Relaxed structures: amorphous SiO2/HfO2 with an oxide layer of 75% Yb and 25% Nd

Each slab has the added oxide between SiO2 below and HfO2 above. Learned potentials melted, quenched and relaxed it. DFT then relaxed only its middle, for up to 12 steps.

A slab (Hf24Nd2O108Si24Yb6), relaxed in r2SCAN:
164
Lattice="10.5 0 0 0 10.5 0 0 0 29" pbc="T T F"
O 6.974 1.133 5.195
O 1.548 0.157 5.419
O 4.211 0.313 5.376
O 9.504 0.503 5.385
O 8.792 3.213 5.385
Si 8.408 1.641 5.784
O 10.424 8.464 5.913
Si 5.689 0.572 6.046
O 9.564 5.928 6.033
Si 2.854 0.858 6.091
Si 0.152 10.073 6.079
O 3.076 2.492 6.166
Si 8.686 4.574 6.33
O 7.142 5.053 6.312
O 6.045 9.573 6.54
Si 9.586 7.378 6.81
O 4.683 4.481 6.929
O 8.088 7.968 6.909
O 5.433 1.809 7.082
Si 4.251 2.934 7.228
O 8.391 1.663 7.418
Si 5.97 5.375 7.375
O 5.741 6.997 7.454
Si 6.633 8.383 7.453
O 2.651 0.529 7.702
O 0.215 10.229 7.714
O 0.504 2.255 7.756
O 9.149 4.119 7.824
Si 9.465 2.589 8.22
Si 1.196 0.878 8.335
O 10.138 7.206 8.343
O 3.826 2.789 8.768
O 6.43 4.784 8.811
O 6.766 9.087 8.895
O 1.54 0.582 9.905
O 9.445 2.684 9.869
Si 10.426 6.82 9.877
O 4.322 10.246 9.878
O 6.623 2.286 10.042
Si 5.772 9.451 10.148
Si 6.451 3.905 10.156
O 9.905 5.324 10.201
O 1.516 6.823 10.207
Si 3.637 3.359 10.271
O 2.435 4.397 10.428
Si 3.036 0.414 10.65
O 4.983 4.08 10.826
O 9.707 7.927 10.809
Si 9.298 4.018 10.914
O 5.464 8.101 10.926
O 6.724 10.378 11.039
O 3.282 1.995 11.088
O 7.683 4.357 11.114
Si 2.265 5.813 11.248
Si 6.679 1.412 11.457
O 3.725 6.387 11.563
O 2.801 10.262 12.09
Si 4.902 7.276 12.2
O 10.004 3.63 12.295
O 5.454 1.786 12.419
O 7.923 1.861 12.391
Si 9.634 8.14 12.425
Nd 10.083 1.156 12.648
O 1.483 5.586 12.613
O 6.128 6.34 12.721
O 8.853 9.488 12.83
O 8.842 6.823 13.013
O 0.639 8.333 13.023
O 4.294 8.193 13.38
Yb 3.537 1.518 13.488
O 1.512 2.5 13.663
Yb 6.569 3.2 13.721
Si 7.409 6.486 13.749
Hf 2.363 8.909 13.784
Hf 0.711 4.346 14.016
O 4.492 3.455 14.252
O 7.549 4.998 14.401
O 2.098 0.149 14.605
O 9.72 0.634 14.737
O 7.095 7.736 14.726
O 4.798 0.417 14.819
Yb 8.396 9.536 15.073
O 10.001 3.307 15.176
O 2.286 4.38 15.391
O 0.186 6.107 15.427
O 2.655 7.974 15.456
Yb 0.836 1.587 15.628
O 6.924 2.452 15.622
Si 3.913 4.131 15.623
Nd 5.006 8.109 15.941
O 4.402 5.629 16.005
Yb 8.38 4.041 16.315
Hf 5.598 1.079 16.418
O 9.633 8.509 16.517
O 6.984 10.098 16.499
Yb 2.199 6.297 16.64
Si 9.79 6.862 16.557
O 4.14 2.88 16.749
O 8.403 6.119 16.861
O 1.372 2.235 17.537
O 4.665 9.89 17.484
O 6.47 7.786 17.75
O 0.261 6.863 17.905
O 9.885 3.929 18.002
O 6.907 4.2 18
O 10.018 0.414 18.134
O 2.735 4.869 18.222
O 3.239 7.564 18.179
O 6.442 1.134 18.463
Hf 3.025 2.829 18.576
Hf 10.144 9.049 18.642
Hf 7.013 6.114 18.693
Hf 6.555 9.542 18.681
O 3.17 0.936 18.944
Hf 10.37 2.231 18.948
Hf 3.315 9.524 19.096
Hf 6.646 2.815 19.362
Hf 10.454 5.367 19.453
O 8.37 8.919 19.491
O 5.319 6.035 19.628
Hf 3.359 6.113 19.622
O 1.376 9.043 19.587
O 8.683 6.14 19.688
O 4.753 3.184 19.776
O 1.338 3.284 19.831
O 5.051 8.902 19.845
O 8.575 2.785 19.853
O 1.456 6.321 20.18
O 3.22 4.691 21.416
O 6.731 4.689 21.418
O 10.227 4.691 21.419
O 3.223 9.939 21.411
O 6.731 9.939 21.413
O 10.226 9.94 21.412
O 3.222 2.162 21.61
O 6.728 2.162 21.608
O 10.224 2.163 21.613
O 3.226 7.411 21.611
O 6.724 7.41 21.607
O 10.223 7.41 21.611
Hf 1.473 3.278 21.902
Hf 4.974 3.276 21.895
Hf 8.476 3.28 21.9
Hf 1.473 8.525 21.893
Hf 4.975 8.526 21.896
Hf 8.474 8.527 21.893
Hf 3.223 0.687 22.997
Hf 6.726 0.691 22.997
Hf 10.224 0.687 22.999
Hf 3.223 5.939 23.002
Hf 6.724 5.942 23.002
Hf 10.223 5.94 23.004
O 1.473 1.833 23.428
O 4.975 1.835 23.42
O 8.474 1.837 23.427
O 1.476 4.644 23.378
O 4.971 4.645 23.366
O 8.479 4.645 23.377
O 1.473 7.087 23.425
O 4.976 7.087 23.428
O 8.47 7.088 23.425
O 1.476 9.89 23.367
O 4.975 9.894 23.366
O 8.477 9.894 23.369

A slab (Hf24Nd2O108Si24Yb6), relaxed in r2SCAN:
164
Lattice="10.5 0 0 0 10.5 0 0 0 29" pbc="T T F"
O 3.003 5.303 5.166
O 2.218 7.992 5.2
O 0.328 6.162 5.399
O 0.389 10.054 5.436
O 3.007 0.001 5.729
O 3.948 2.685 5.72
Si 1.937 6.441 5.704
O 8.006 0.011 5.857
O 5.602 4.932 5.946
O 9.13 8.247 5.925
Si 4.059 4.326 6.012
Si 1.809 9.397 5.962
O 8.254 5.712 6.164
Si 9.46 9.825 6.22
Si 9.542 6.713 6.277
Si 3.913 1.186 6.439
O 5.473 0.71 6.595
Si 6.841 5.403 6.944
Si 6.946 0.243 7.101
O 2.064 6.485 7.329
O 3.537 4.511 7.493
O 1.465 8.93 7.524
O 9.767 10.467 7.71
O 6.519 6.773 7.767
O 10.076 6.903 7.804
O 3.166 1.264 7.884
O 7.048 4.171 7.999
O 6.835 9.361 7.971
O 7.665 1.368 8.052
Si 1.074 7.456 8.165
Si 9.141 1.09 8.726
Si 6.793 7.977 8.826
O 10.055 2.446 8.962
Si 3.537 4.652 9.088
O 3.225 9.284 9.172
Si 3.09 0.448 9.35
O 2.137 3.876 9.52
O 3.625 6.244 9.472
O 4.921 3.88 9.621
Si 6.543 4.191 9.565
O 5.404 8.045 9.705
Si 0.969 2.745 9.796
O 1.166 7.26 9.762
O 1.779 1.319 9.938
Si 3.826 7.855 9.863
O 7.952 8.128 9.937
O 9.145 0.493 10.222
O 6.645 5.645 10.298
O 4.284 0.643 10.445
O 7.686 3.303 10.396
O 0.755 9.474 10.838
O 0.118 3.404 11.076
Si 1.401 8.047 11.193
Si 9.004 3.729 11.345
O 3.053 7.959 11.32
Si 7.602 8.693 11.453
O 6.377 9.745 11.489
Si 10.028 10.353 11.458
O 8.816 5.325 11.617
Si 5.08 0.153 11.802
Si 7.262 5.831 11.809
O 8.91 9.347 12.091
O 7.175 7.363 12.285
O 0.149 0.839 12.51
O 5.561 1.535 12.493
O 0.781 7.549 12.589
O 8.82 2.988 12.758
O 6.427 4.904 12.839
O 4.088 10.031 12.964
Yb 0.397 2.636 13.504
Yb 6.84 2.871 13.496
O 1.881 4.171 13.566
Yb 3.881 1.478 14.039
Si 0.26 7.638 14.17
O 4.949 3.245 14.539
O 9.29 8.101 14.5
O 3.176 6.259 14.627
Yb 3.61 8.415 14.589
Si 1.883 5.247 14.743
Yb 5.307 5.524 14.734
O 0.489 6.113 14.712
O 1.971 1.813 14.829
O 5.515 7.68 14.874
O 1.348 8.597 14.98
O 7.368 5.624 15.448
O 10.173 2.977 15.467
O 5.034 0.801 15.623
O 7.331 2.699 15.564
Nd 7.537 7.803 15.866
O 1.77 4.563 16.282
Hf 1.206 2.406 16.54
Hf 5.559 2.664 16.453
Nd 8.643 4.261 16.643
O 4.81 4.591 16.622
O 3.393 8.976 16.663
Hf 1.351 9.22 17.002
O 1.608 0.573 17.15
Yb 4.864 10.313 17.575
O 4.006 1.915 17.712
O 0.052 6.812 17.704
O 9.827 9.229 17.747
O 6.912 9.32 17.704
O 9.825 1.686 17.831
O 6.656 1.308 17.943
O 6.568 6.731 17.967
O 6.775 3.879 18.173
Hf 1.294 5.393 18.22
Hf 8.413 0.135 18.334
O 3.234 6.198 18.253
Hf 5.203 5.323 18.401
O 1.733 3.335 18.547
O 10.01 4.34 18.697
O 1.608 8.78 18.986
O 4.776 8.961 19.284
Hf 10.029 7.918 19.388
Hf 3.248 2.336 19.509
Hf 10.344 2.568 19.511
Hf 6.694 8.024 19.47
Hf 6.439 2.483 19.576
Hf 3.225 7.746 19.555
O 4.709 3.773 19.669
O 8.404 9.312 19.843
O 4.918 1.199 20.046
O 8.391 1.589 19.952
O 1.297 6.461 20.013
O 8.465 6.766 19.95
O 1.451 1.403 20.077
O 5.034 6.59 20.07
O 6.662 2.53 21.65
O 3.165 7.777 21.637
O 6.669 7.78 21.636
O 10.172 7.777 21.634
O 3.165 2.529 21.653
O 10.163 2.531 21.65
O 3.167 0.002 21.841
O 6.665 0.003 21.845
O 10.168 0.003 21.838
O 3.168 5.247 21.836
O 10.167 5.249 21.834
O 6.667 5.25 21.829
Hf 1.417 1.118 22.132
Hf 4.916 1.119 22.137
Hf 8.417 1.119 22.134
Hf 1.418 6.364 22.117
Hf 4.917 6.366 22.115
Hf 8.417 6.368 22.115
Hf 3.167 3.782 23.235
Hf 6.666 3.785 23.23
Hf 10.165 3.783 23.232
Hf 3.166 9.025 23.225
Hf 6.667 9.028 23.226
Hf 10.169 9.026 23.222
O 1.412 2.484 23.607
O 4.918 2.487 23.61
O 8.415 2.489 23.606
O 8.414 4.933 23.649
O 1.417 7.728 23.593
O 4.92 7.734 23.588
O 8.419 7.735 23.588
O 1.417 4.927 23.65
O 4.918 4.931 23.651
O 1.417 10.171 23.654
O 4.913 10.174 23.66
O 8.42 10.175 23.655

A slab (Hf24Nd2O108Si24Yb6), relaxed in r2SCAN:
164
Lattice="10.5 0 0 0 10.5 0 0 0 29" pbc="T T F"
O 5.545 3.432 5.223
O 0.218 3.483 5.218
O 7.656 1.917 5.291
O 2.867 2.865 5.256
O 0.972 0.906 5.354
O 0.403 8.743 5.411
O 8.999 10.304 5.411
O 10.279 6.094 5.528
O 8.203 4.44 5.627
Si 1.363 2.436 5.745
Si 7.058 3.302 5.839
O 2.228 7.192 5.941
Si 0.024 10.211 5.933
Si 9.795 4.607 5.978
Si 4.264 2.882 6.102
Si 7.805 0.562 6.156
Si 0.621 7.326 6.151
O 6.435 10.212 6.152
O 4.045 9.175 6.401
O 4.459 1.349 6.631
Si 3.308 7.849 6.95
Si 5.028 10.358 6.934
O 4.31 6.599 7.239
O 1.403 2.57 7.366
O 6.815 3.069 7.41
O 4.238 3.925 7.359
O 10.083 4.404 7.59
O 0.079 10.281 7.57
O 8.265 0.832 7.701
O 0.199 7.421 7.736
O 2.075 5.135 7.771
Si 3.682 5.298 7.993
Si 1.043 3.939 8.166
O 2.537 8.238 8.338
O 5.268 10.115 8.513
Si 9.358 0.05 8.622
Si 7.053 3.408 8.963
O 7.054 5.028 8.967
Si 1.105 7.855 9
O 8.491 9.36 9.248
O 4.042 5.415 9.567
O 10.14 0.867 9.775
O 8.392 3.002 9.815
O 0.767 3.966 9.773
O 5.914 2.715 9.861
O 0.963 6.521 9.976
O 7.06 7.433 10.006
O 0.541 8.886 10.065
Si 4.85 10.073 10.083
Si 7.356 5.885 10.297
O 4.15 1.009 10.476
Si 7.579 8.877 10.476
Si 0.185 5.229 10.627
O 9.017 5.737 10.614
O 3.983 8.893 10.664
O 6.359 9.904 10.817
Si 4.952 2.278 11.09
Si 4.467 5.254 11.131
O 6.116 5.479 11.324
Si 10.111 1.006 11.365
Si 8.599 2.765 11.419
O 4.178 3.663 11.505
O 8.456 1.092 11.721
O 10.241 2.606 11.716
Yb 10.376 7.762 11.69
O 8.438 8.709 11.853
O 0.515 5.524 12.163
O 3.672 6.204 12.156
O 0.332 10.446 12.293
O 7.811 3.666 12.402
O 5.564 1.722 12.496
Yb 3.703 8.372 12.667
O 1.376 8.269 13.112
Nd 7.269 10.303 13.424
O 2.735 10.404 13.431
Si 1.228 9.87 13.566
O 5.289 9.339 13.755
Yb 6.38 3.444 13.92
Nd 1.899 5.933 14.128
Yb 4.29 1.051 14.343
O 4.337 3.338 14.637
O 3.521 7.503 14.688
O 6.421 1.518 14.882
O 10.298 6.171 14.878
O 0.406 10.15 14.887
O 7.465 4.49 15.251
Hf 4.945 8.369 15.732
O 7.798 9.945 15.659
Hf 9.234 4.87 15.802
O 6.484 7.211 15.84
O 10.314 3.223 15.869
O 4.644 10.38 16.047
O 2.28 2.49 16.275
O 2.61 5.324 16.294
Yb 9.648 0.004 16.512
Hf 3.855 3.635 16.485
Hf 6.43 0.592 16.814
Si 0.894 2.853 17.016
O 8.234 1.529 17.296
O 5.026 2.211 17.352
Yb 7.694 7.523 17.484
O 3.856 7.956 17.545
O 8.998 5.556 17.669
O 9.543 8.738 17.688
O 6.2 9.119 17.714
O 0.297 1.506 17.769
O 4.545 5.023 17.862
Hf 2.942 6.309 18.026
O 1.004 4.061 18.132
O 2.685 1.784 18.935
O 1.128 6.745 18.859
O 6.465 0.779 18.977
O 6.446 6.869 19.122
Hf 8.121 1.816 19.222
Hf 10.188 5.157 19.244
Hf 5.045 8.479 19.249
Hf 4.643 1.702 19.314
O 6.871 3.444 19.351
Hf 0.037 8.449 19.361
O 1.461 9.786 19.364
Hf 5.7 4.978 19.504
Hf 1.037 1.123 19.604
O 9.377 0.132 19.851
O 9.473 3.327 19.875
O 3.946 6.783 19.851
O 9.297 6.895 19.935
O 4.217 10.236 19.889
O 4.23 3.544 19.993
O 0.091 1.623 21.513
O 5.34 1.622 21.511
O 0.092 5.123 21.514
O 5.342 5.124 21.513
O 0.092 8.622 21.512
O 5.342 8.622 21.513
O 2.813 1.62 21.707
O 8.063 1.62 21.706
O 2.813 5.119 21.708
O 8.064 5.119 21.708
O 2.814 8.618 21.708
O 8.063 8.619 21.708
Hf 3.927 3.369 21.996
Hf 9.179 3.369 21.996
Hf 3.928 6.869 21.997
Hf 9.178 6.87 21.997
Hf 3.926 10.37 21.995
Hf 9.177 10.37 21.995
Hf 1.341 1.618 23.096
Hf 6.59 1.618 23.096
Hf 1.341 5.118 23.099
Hf 6.592 5.118 23.098
Hf 1.342 8.616 23.098
Hf 6.591 8.617 23.096
O 0.045 3.372 23.47
O 2.487 3.368 23.522
O 5.296 3.372 23.468
O 7.737 3.368 23.521
O 0.045 6.873 23.472
O 2.486 6.866 23.521
O 5.295 6.872 23.472
O 7.736 6.867 23.52
O 0.046 10.372 23.47
O 2.487 10.368 23.519
O 5.295 10.373 23.469
O 7.737 10.367 23.519

A slab (Hf24Nd2O108Si24Yb6), relaxed in r2SCAN:
164
Lattice="10.5 0 0 0 10.5 0 0 0 29" pbc="T T F"
O 1.528 5.65 5.205
O 10.086 7.745 5.304
O 4.692 8.739 5.345
O 2.357 2.89 5.406
O 7.409 8.107 5.392
O 2.846 0.21 5.453
O 0.362 1.265 5.48
O 3.949 4.829 5.829
O 2.122 8.178 5.824
Si 0.961 7.053 5.886
O 8.904 10.155 5.873
Si 1.901 1.433 5.968
Si 2.369 4.428 5.959
Si 8.849 8.543 6.025
O 8.444 2.309 6.105
O 6.804 4.389 6.118
Si 3.306 9.261 6.052
Si 5.981 8.136 6.156
Si 9.491 1.085 6.325
Si 5.364 5.053 6.599
O 5.612 6.641 6.639
Si 8.04 3.655 6.928
O 9.398 4.539 7.18
O 1.598 4.3 7.415
O 0.579 6.617 7.403
O 6.166 9.104 7.463
O 1.927 1.31 7.6
O 8.875 8.168 7.599
O 3.611 9.394 7.651
O 9.86 1.13 7.912
Si 0.256 5.11 7.918
O 5.057 4.369 8.03
O 7.438 3.297 8.406
Si 4.966 9.235 8.542
Si 0.757 1.27 8.717
Si 6.091 3.864 9.145
Si 8.813 8.419 9.231
O 5.078 7.737 9.265
O 0.644 2.716 9.417
O 0.271 5.143 9.522
O 5.441 10.39 9.557
O 8.087 9.827 9.691
O 7.723 7.346 9.808
O 6.388 5.242 9.915
O 10.265 8.226 9.914
O 0.904 0.356 10.039
Si 6.216 6.836 10.023
O 5.229 2.886 10.081
O 2.772 4.019 10.218
Si 1.122 3.975 10.263
Si 6.778 10.333 10.515
O 3.227 1.324 10.616
Si 3.786 2.83 10.832
O 2.324 9.059 10.831
Si 2.165 0.168 11.108
Si 0.911 8.13 11.14
O 7.084 1.268 11.169
O 1.573 6.679 11.308
O 5.637 6.901 11.553
O 0.821 3.869 11.843
O 6.34 9.376 11.754
O 9.317 2.184 12.16
Nd 3.31 5.793 12.291
O 3.905 3.346 12.352
O 0.231 8.752 12.486
Si 7.801 1.685 12.566
Si 5.991 8.074 12.636
O 2.109 0.353 12.726
Si 10.062 3.507 12.811
O 9.035 4.746 12.851
O 8.063 0.415 13.548
O 6.987 2.724 13.472
O 7.303 7.594 13.46
O 4.646 8.154 13.531
O 5.655 5.212 13.662
Nd 10.471 0.084 13.755
Hf 7.586 5.528 13.99
O 0.163 2.908 14.218
Yb 4.978 3.107 14.172
O 2.499 6.331 14.29
Yb 3.542 9.822 14.334
O 4.893 0.944 14.561
O 9.393 6.981 14.931
O 1.525 9.84 15.29
Yb 6.928 0.771 15.362
Yb 4.417 6.466 15.39
Yb 0.948 7.346 15.389
O 8.564 4.395 15.465
Hf 7.865 8.018 15.579
O 4.14 4.237 15.725
O 6.676 6.432 15.689
O 8.967 9.811 15.709
O 6.182 9.285 15.878
O 6.308 2.923 16.141
Yb 10.351 3.736 16.134
O 3.323 8.38 16.08
Si 7.625 3.73 16.646
O 0.633 5.674 16.808
O 8.68 2.62 17.195
O 0.501 8.431 17.393
Hf 2.217 9.59 17.355
O 4.139 0.137 17.539
O 0.466 0.597 17.516
Hf 4.878 4.064 17.549
O 4.245 5.99 17.479
O 7.416 0.305 17.606
Hf 9.463 9.697 17.645
O 7.092 4.824 17.707
O 8.066 8.034 17.71
Hf 5.854 9.53 17.873
O 3.393 3.009 18.243
O 0.648 3.511 18.233
O 5.866 2.613 18.823
Hf 0.562 5.411 18.754
O 2.867 8.405 18.795
O 5.766 7.862 18.926
Hf 7.321 6.402 18.999
Hf 4.079 1.433 19.137
Hf 0.334 1.729 19.193
Hf 7.592 1.673 19.173
Hf 3.933 6.861 19.203
O 9.271 0.131 19.506
O 2.201 0.61 19.514
O 9.192 5.696 19.477
O 5.787 0.173 19.623
O 5.64 5.427 19.648
O 2.328 5.561 19.598
O 9.165 2.678 19.706
O 0.484 1.422 21.234
O 3.985 1.421 21.236
O 7.487 1.424 21.235
O 0.487 6.67 21.234
O 3.986 6.671 21.231
O 7.485 6.673 21.233
O 0.49 4.145 21.43
O 3.988 4.144 21.431
O 7.488 4.146 21.429
O 0.492 9.396 21.432
O 3.988 9.394 21.431
O 7.488 9.396 21.43
Hf 2.241 0.01 21.721
Hf 5.738 0.01 21.72
Hf 9.24 0.009 21.718
Hf 2.239 5.259 21.718
Hf 5.738 5.26 21.717
Hf 9.239 5.26 21.716
Hf 0.488 2.673 22.819
Hf 3.988 2.674 22.82
Hf 7.489 2.674 22.819
Hf 0.489 7.923 22.818
Hf 3.988 7.922 22.818
Hf 7.487 7.924 22.818
O 2.236 1.381 23.19
O 5.738 1.381 23.19
O 9.238 1.377 23.191
O 2.239 3.822 23.248
O 5.739 3.822 23.245
O 9.238 3.819 23.241
O 2.24 6.631 23.188
O 5.736 6.63 23.188
O 9.237 6.628 23.188
O 2.239 9.071 23.25
O 5.738 9.071 23.246
O 9.239 9.068 23.241

A slab (Hf24Nd2O108Si24Yb6), relaxed in r2SCAN:
164
Lattice="10.5 0 0 0 10.5 0 0 0 29" pbc="T T F"
O 2.196 9.582 5.115
O 3.457 1.497 5.254
O 4.907 9.695 5.273
O 2.229 6.995 5.4
O 3.56 4.339 5.497
O 10.252 8.343 5.63
Si 3.481 10.419 5.685
Si 1.383 8.343 5.834
O 7.583 8.795 5.885
Si 3.714 2.834 6.184
Si 2.72 5.62 6.164
O 10.402 2.577 6.395
Si 6.082 9.27 6.35
O 9.355 0.16 6.47
O 1.267 4.969 6.484
Si 9.071 9.065 6.541
O 5.261 2.635 6.704
O 6.335 0.138 7.165
Si 0.986 3.529 7.159
O 5.471 8.047 7.214
Si 9.438 1.567 7.251
O 2.467 2.821 7.281
O 3.37 10.364 7.326
O 7.912 2.169 7.404
O 3.667 6.087 7.41
O 1.453 8.596 7.44
Si 6.341 1.71 7.52
O 9.073 8.654 8.13
Si 4.519 7.212 8.223
Si 2.511 9.425 8.343
O 0.241 3.894 8.532
O 10.253 1.353 8.645
O 9.43 6.233 8.87
O 3.45 8.221 8.934
O 5.502 1.672 8.954
O 5.391 6.351 9.235
Si 9 7.752 9.494
O 1.682 10.082 9.511
O 4.354 3.886 9.58
Si 10.193 4.985 9.611
Si 1.099 1.126 9.724
O 2.644 1.865 9.721
Si 4.267 2.285 9.853
Si 5.128 5.134 10.263
O 7.546 8.044 10.283
O 9.075 4.15 10.425
O 0.939 5.492 10.467
O 10.163 8.178 10.487
Nd 1.688 7.499 10.787
O 6.517 4.739 10.932
O 0.619 1.058 11.269
O 4.068 5.718 11.328
O 6.884 10.43 11.327
O 4.875 1.947 11.358
O 7.52 2.416 11.518
Si 7.864 3.988 11.45
O 5.029 8.648 11.511
Si 6.654 8.799 11.477
Si 6.393 1.343 11.942
Si 1.296 0.302 12.582
O 1.37 9.17 12.552
O 2.877 0.693 12.714
O 8.235 4.622 12.878
Si 3.935 5.956 12.922
O 2.717 7.057 12.945
O 7.148 8.3 12.973
Yb 3.766 9.227 13.153
O 6.025 1.365 13.5
O 5.255 6.59 13.572
Yb 4.07 2.296 13.705
O 3.569 4.583 13.664
O 10.33 6.033 13.743
O 10.413 3.394 13.785
O 0.57 0.868 13.941
Si 9.441 4.699 13.998
Si 6.25 7.761 14.245
Hf 1.091 7.419 14.375
Si 0.691 2.342 14.713
O 5.233 8.929 14.792
O 2.588 8.725 14.93
O 2.209 2.833 15.007
O 4.116 0.827 15.243
O 10.358 8.694 15.195
O 5.121 3.396 15.41
O 8.713 4.529 15.41
O 7.011 7.036 15.435
Hf 3.354 4.549 15.807
O 1.924 6.162 15.792
Yb 6.733 4.944 15.915
O 0.041 1.937 16.142
O 8.352 0.764 16.348
Hf 3.433 9.849 16.26
Hf 10.165 10.299 16.31
Nd 6.043 1.415 16.426
O 4.663 5.813 16.482
O 1.688 0.063 16.82
O 7.097 3.387 17.55
O 3.155 3.59 17.616
Yb 1.576 7.175 17.724
Hf 8.809 2.272 17.84
Yb 5.435 7.237 17.813
O 3.475 8.33 17.771
O 10.338 8.744 17.834
O 4.521 0.18 17.946
O 7.219 5.925 17.856
O 10.275 6.12 17.891
O 7.179 8.576 17.903
Yb 1.585 2.063 17.991
O 10.462 3.47 18.027
O 10.111 0.815 18.417
Hf 8.72 7.206 18.379
O 7.311 1.022 18.717
O 1.971 5.73 19.202
O 5.108 5.76 19.318
Hf 6.945 4.511 19.394
Hf 0.071 4.779 19.447
Hf 3.493 9.669 19.392
Hf 7.039 9.79 19.431
O 1.988 0.487 19.485
Hf 3.568 4.433 19.451
Hf 0.282 9.829 19.511
O 8.658 3.28 19.813
O 1.784 8.462 19.828
O 1.791 3.282 19.944
O 5.296 3.307 19.936
O 8.732 5.901 19.875
O 5.295 8.746 19.877
O 8.817 8.779 19.907
O 0.033 9.719 21.537
O 3.53 9.718 21.536
O 7.032 9.718 21.538
O 0.033 4.471 21.555
O 3.532 4.469 21.556
O 7.035 4.471 21.555
O 0.035 1.947 21.745
O 3.537 1.945 21.745
O 7.036 1.947 21.747
O 0.033 7.192 21.738
O 3.534 7.193 21.739
O 7.034 7.192 21.738
Hf 1.786 3.061 22.041
Hf 5.285 3.061 22.042
Hf 8.785 3.063 22.041
Hf 1.784 8.31 22.021
Hf 5.285 8.309 22.021
Hf 8.784 8.308 22.021
Hf 0.035 0.472 23.124
Hf 3.535 0.471 23.124
Hf 7.036 0.472 23.125
Hf 0.034 5.729 23.134
Hf 3.534 5.73 23.135
Hf 7.033 5.729 23.136
O 1.782 4.437 23.51
O 5.284 4.437 23.509
O 8.783 4.437 23.51
O 1.785 9.684 23.489
O 5.283 9.684 23.488
O 8.787 9.682 23.489
O 1.786 1.622 23.561
O 5.287 1.622 23.563
O 8.785 1.621 23.563
O 1.783 6.878 23.554
O 5.284 6.879 23.556
O 8.784 6.878 23.556

A slab (Hf24Nd2O108Si24Yb6), relaxed in r2SCAN:
164
Lattice="10.5 0 0 0 10.5 0 0 0 29" pbc="T T F"
O 2.8 1.732 5.25
O 3.78 4.45 5.344
O 2.109 9.531 5.483
O 5.702 6.305 5.598
O 2.849 6.98 5.675
Si 3.501 2.99 6.033
Si 4.111 5.93 5.994
O 8.087 7.658 6.069
Si 2.239 0.499 6.181
Si 1.842 8.138 6.324
O 0.204 7.961 6.381
O 4.866 2.257 6.523
O 8.111 5.045 6.471
Si 7.133 6.383 6.471
O 0.777 1.049 6.608
O 9.102 10.183 6.586
Si 9.228 8.556 6.838
O 8.94 2.442 6.896
Si 9.775 1.052 7.195
O 2.535 3.349 7.297
O 3.264 0.193 7.462
Si 8.142 3.76 7.496
O 4.159 5.885 7.618
O 6.579 3.515 7.774
O 2.259 8.384 7.893
Si 5.511 2.351 7.997
O 6.653 6.576 8.013
O 4.837 8.443 8.027
O 8.918 8.432 8.429
Si 3.508 9.333 8.356
Si 5.133 6.892 8.461
O 6.283 1.079 8.643
O 9.939 0.973 8.815
Si 2.794 3.078 8.866
O 8.663 4.085 9.007
O 4.367 2.756 9.066
O 1.89 1.825 9.258
O 2.218 4.324 9.689
Si 9.106 8.857 9.945
O 3.031 9.463 9.94
Si 0.523 1.411 9.983
O 0.266 8.744 9.999
O 5.008 6.842 10.08
O 8.172 10.22 10.145
Si 6.994 0.848 10.172
Si 7.913 3.84 10.391
O 7.772 2.238 10.514
Si 1.583 9.308 10.742
O 2.488 6.713 10.815
O 1.006 0.301 11.041
O 0.055 2.54 11.012
O 6.658 4.567 11.039
Si 2.306 5.102 11.077
O 8.581 7.989 11.164
O 6.003 0.6 11.425
Si 4.061 6.585 11.358
O 9.055 4.431 11.46
O 3.821 4.982 11.728
Si 10.359 3.698 12.094
O 1.151 4.669 12.09
O 1.751 8.701 12.244
O 4.355 7.415 12.719
Yb 7.462 4.671 12.991
Yb 8.518 8.613 13.077
Nd 5.199 1.232 13.44
O 8.819 6.527 13.384
O 9.927 3.387 13.602
Si 1.555 9.374 13.694
O 6.498 8.321 13.794
O 2.584 0.126 13.902
O 10.434 9.71 13.899
O 6.418 3.036 13.975
O 5.926 5.729 13.996
Si 5.315 7.208 14.026
O 7.963 10.218 14.693
Si 8.981 6.388 14.96
O 1.923 8.41 14.999
O 5.168 10.291 15.239
O 8.164 5.019 15.397
O 3.75 4.64 15.476
O 10.493 6.129 15.506
Hf 9.681 0.259 15.579
Yb 5.897 4.26 15.64
O 4.921 7.576 15.598
Yb 10.059 3.848 15.689
O 8.376 7.717 15.677
Hf 6.622 9.11 15.727
O 4.205 2.119 15.815
Yb 3.153 10.03 15.877
O 1.521 2.966 16.048
O 8.953 2.04 16.068
Si 3.119 3.328 16.071
O 1.02 0.326 16.477
Yb 1.507 7.164 16.756
O 8.977 10.199 17.365
O 6.482 2.981 17.465
O 6.212 5.585 17.606
O 6.474 8.269 17.62
O 3.099 8.515 17.6
O 3.213 3.188 17.746
O 9.931 4.772 17.711
O 6.418 0.412 17.77
O 2.999 5.929 17.769
O 3.249 0.58 17.85
Hf 1.488 1.697 17.937
Nd 8.555 6.777 17.929
Hf 8.111 1.671 17.955
Hf 4.735 7.002 17.961
Hf 4.885 1.817 18.09
O 0.109 8.065 18.119
O 10.092 1.992 18.403
Hf 9.862 9.598 19.163
Hf 6.503 4.355 19.271
Hf 2.91 4.577 19.32
Hf 6.587 9.496 19.301
Hf 3.223 9.646 19.303
O 8.119 3.092 19.406
Hf 10.09 3.896 19.427
O 1.284 0.065 19.524
O 1.488 3.045 19.5
O 4.877 3.138 19.55
O 4.807 8.365 19.502
O 8.294 8.413 19.525
O 8.2 0.424 19.722
O 4.727 5.725 19.713
O 4.794 0.412 19.752
O 1.204 5.537 19.817
O 8.15 5.573 19.796
O 2.992 4.477 21.398
O 6.492 4.476 21.4
O 9.991 4.478 21.402
O 2.992 9.725 21.399
O 6.492 9.726 21.4
O 9.991 9.727 21.398
O 2.992 1.753 21.595
O 6.493 1.754 21.596
O 9.992 1.754 21.596
O 2.992 7.003 21.596
O 6.494 7.003 21.596
O 9.993 7.005 21.592
Hf 1.241 0.641 21.881
Hf 4.742 0.64 21.883
Hf 8.241 0.642 21.883
Hf 1.242 5.891 21.884
Hf 4.742 5.891 21.884
Hf 8.243 5.89 21.883
Hf 2.992 3.226 22.982
Hf 6.492 3.228 22.984
Hf 9.992 3.227 22.984
Hf 2.993 8.477 22.983
Hf 6.494 8.475 22.983
Hf 9.993 8.476 22.982
O 1.241 2.08 23.406
O 4.742 2.08 23.408
O 8.243 2.082 23.408
O 1.245 4.521 23.356
O 4.738 4.521 23.357
O 8.239 4.523 23.358
O 1.241 7.33 23.408
O 4.743 7.33 23.408
O 8.245 7.33 23.408
O 1.24 9.771 23.354
O 4.742 9.771 23.356
O 8.241 9.771 23.356
